Relaxed surfaces of Re4Ga5Si3 (P4mm)

Miller indices refer to the conventional cell with roughly a = 4.5 Å, c = 8.2 Å. A slab's termination, or an adsorbate's site, needn't be the most stable one. Unless it was free, the lattice is the bulk crystal's, which may come from another functional.

A (001) slab (5 Ga, 4 Re and 3 Si atoms), relaxed in RPBE with the first 6 atoms held:
12
Lattice="4.5722 0 0 0 4.5722 0 0 0 21.3627" pbc="T T F"
Ga 0 0 6.096
Ga 2.286 2.286 6.051
Re 2.286 0 7.536
Re 0 2.286 7.536
Si 2.286 2.286 8.705
Ga 0 0 8.772
Si 2.286 0 10.103
Si 0 2.286 10.103
Re 2.286 2.286 11.225
Re 0 0 11.382
Ga 2.286 0 12.809
Ga 0 2.286 12.809

A (001) slab (5 Ga, 4 Re and 3 Si atoms), relaxed in RPBE with the first 6 atoms held:
12
Lattice="4.5722 0 0 0 4.5722 0 0 0 21.3627" pbc="T T F"
Ga 2.286 0 6.031
Ga 0 2.286 6.031
Re 0 0 7.478
Re 2.286 2.286 7.564
Si 2.286 0 8.733
Si 0 2.286 8.733
Ga 0 0 10.055
Si 2.286 2.286 10.113
Re 2.286 0 11.304
Re 0 2.286 11.304
Ga 0 0 12.738
Ga 2.286 2.286 12.776

A (001) slab with C added as an adsorbate (1 C, 10 Ga, 8 Re and 6 Si atoms), relaxed in RPBE with the first 12 atoms held:
25
Lattice="4.5722 4.5722 0 -4.5722 4.5722 0 0 0 21.3627" pbc="T T F"
Ga 0 2.286 6.031
Ga -2.286 4.572 6.031
Ga 2.286 4.572 6.031
Ga 0 6.858 6.031
Re 0 0 7.478
Re 0 4.572 7.478
Re -2.286 2.286 7.564
Re 2.286 2.286 7.564
Si 0 2.286 8.733
Si -2.286 4.572 8.733
Si 2.286 4.572 8.733
Si 0 6.858 8.733
Si 2.249 2.324 10.139
Ga 0.027 4.545 10.087
Ga -4.57 4.571 10.05
Si 2.287 6.855 10.109
Re 0.002 2.278 11.339
Re -2.263 4.607 11.319
Re 2.294 4.571 11.338
Re -0.036 6.836 11.318
Ga -2.267 2.266 12.71
Ga 4.554 4.588 12.669
C -1.136 5.707 12.771
Ga 0.238 4.349 13.017
Ga 2.064 2.487 13.114

A (001) slab with C added as an adsorbate (1 C, 10 Ga, 8 Re and 6 Si atoms), relaxed in RPBE with the first 12 atoms held:
25
Lattice="4.5722 4.5722 0 -4.5722 4.5722 0 0 0 21.3627" pbc="T T F"
Ga 0 0 6.096
Ga -2.286 2.286 6.051
Ga 2.286 2.286 6.051
Ga 0 4.572 6.096
Re 0 2.286 7.536
Re -2.286 4.572 7.536
Re 2.286 4.572 7.536
Re 0 6.858 7.536
Si -2.286 2.286 8.705
Si 2.286 2.286 8.705
Ga 0 0 8.772
Ga 0 4.572 8.772
Si -0.041 2.302 10.123
Si -2.24 4.543 10.126
Si 2.263 4.554 10.094
Si 0.008 6.875 10.095
Re -2.287 2.3 11.261
Re -2.321 6.796 11.252
Re 0.003 0.036 11.394
Re 0.026 4.567 11.387
Ga 2.29 4.595 12.74
Ga -0.004 6.827 12.744
C -3.367 5.725 12.788
Ga 0.037 2.688 13.188
Ga -2.314 4.099 13.199

A (001) slab (10 Ga, 8 Re and 6 Si atoms), relaxed in RPBE with the first 12 atoms held:
24
Lattice="4.5722 4.5722 0 -4.5722 4.5722 0 0 0 21.3627" pbc="T T F"
Ga 0 2.286 6.031
Ga -2.286 4.572 6.031
Ga 2.286 4.572 6.031
Ga 0 6.858 6.031
Re 0 0 7.478
Re 0 4.572 7.478
Re -2.286 2.286 7.564
Re 2.286 2.286 7.564
Si 0 2.286 8.733
Si -2.286 4.572 8.733
Si 2.286 4.572 8.733
Si 0 6.858 8.733
Ga 0 0 10.059
Si -2.286 2.286 10.115
Si 2.286 2.286 10.116
Ga 0 4.572 10.059
Re 0 2.286 11.305
Re -2.286 4.573 11.305
Re 2.286 4.573 11.305
Re 0 6.858 11.305
Ga 0 0 12.743
Ga 0.001 4.572 12.744
Ga -2.287 2.287 12.769
Ga 2.285 2.287 12.77

A (001) slab with O added as an adsorbate (10 Ga, 1 O, 8 Re and 6 Si atoms), relaxed in RPBE with the first 12 atoms held:
25
Lattice="4.5722 4.5722 0 -4.5722 4.5722 0 0 0 21.3627" pbc="T T F"
Ga 0 0 6.096
Ga -2.286 2.286 6.051
Ga 2.286 2.286 6.051
Ga 0 4.572 6.096
Re 0 2.286 7.536
Re -2.286 4.572 7.536
Re 2.286 4.572 7.536
Re 0 6.858 7.536
Si -2.286 2.286 8.705
Si 2.286 2.286 8.705
Ga 0 0 8.772
Ga 0 4.572 8.772
Si -0.033 2.287 10.12
Si -2.286 4.575 10.093
Si 2.286 4.57 10.108
Si 0.033 6.859 10.12
Re -2.286 2.318 11.202
Re -2.286 6.82 11.175
Re 0.022 4.56 11.452
Re 4.55 4.56 11.452
Ga -2.286 4.534 12.848
Ga 2.286 4.727 12.808
Ga 0.232 2.275 12.903
Ga -0.232 6.847 12.903
O -2.286 6.396 13.548

A (001) slab with O added as an adsorbate (10 Ga, 1 O, 8 Re and 6 Si atoms), relaxed in RPBE with the first 12 atoms held:
25
Lattice="4.5722 4.5722 0 -4.5722 4.5722 0 0 0 21.3627" pbc="T T F"
Ga 0 0 6.096
Ga -2.286 2.286 6.051
Ga 2.286 2.286 6.051
Ga 0 4.572 6.096
Re 0 2.286 7.536
Re -2.286 4.572 7.536
Re 2.286 4.572 7.536
Re 0 6.858 7.536
Si -2.286 2.286 8.705
Si 2.286 2.286 8.705
Ga 0 0 8.772
Ga 0 4.572 8.772
Si -0.009 2.281 10.103
Si -2.291 4.563 10.103
Si 2.287 4.584 10.11
Si 0.012 6.859 10.11
Re -2.261 2.311 11.216
Re 2.261 2.261 11.192
Re 4.546 4.546 11.397
Re -0.001 4.571 11.464
Ga 2.294 4.597 12.826
Ga 0.024 6.866 12.826
Ga 0.08 2.259 12.862
Ga -2.313 4.653 12.862
O 1.854 1.854 13.62

A (001) slab with O added as an adsorbate (10 Ga, 1 O, 8 Re and 6 Si atoms), relaxed in RPBE with the first 12 atoms held:
25
Lattice="4.5722 4.5722 0 -4.5722 4.5722 0 0 0 21.3627" pbc="T T F"
Ga 0 0 6.096
Ga -2.286 2.286 6.051
Ga 2.286 2.286 6.051
Ga 0 4.572 6.096
Re 0 2.286 7.536
Re -2.286 4.572 7.536
Re 2.286 4.572 7.536
Re 0 6.858 7.536
Si -2.286 2.286 8.705
Si 2.286 2.286 8.705
Ga 0 0 8.772
Ga 0 4.572 8.772
Si -0.019 2.286 10.113
Si -2.286 4.554 10.113
Si 2.286 4.591 10.113
Si 0.019 6.858 10.113
Re -2.286 2.286 11.203
Re 2.286 2.286 11.176
Re 0 0 11.458
Re 0 4.572 11.458
Ga 0.118 2.286 12.871
Ga 2.286 4.454 12.871
Ga -2.286 4.69 12.871
Ga -0.118 6.858 12.871
O 2.286 2.286 13.509
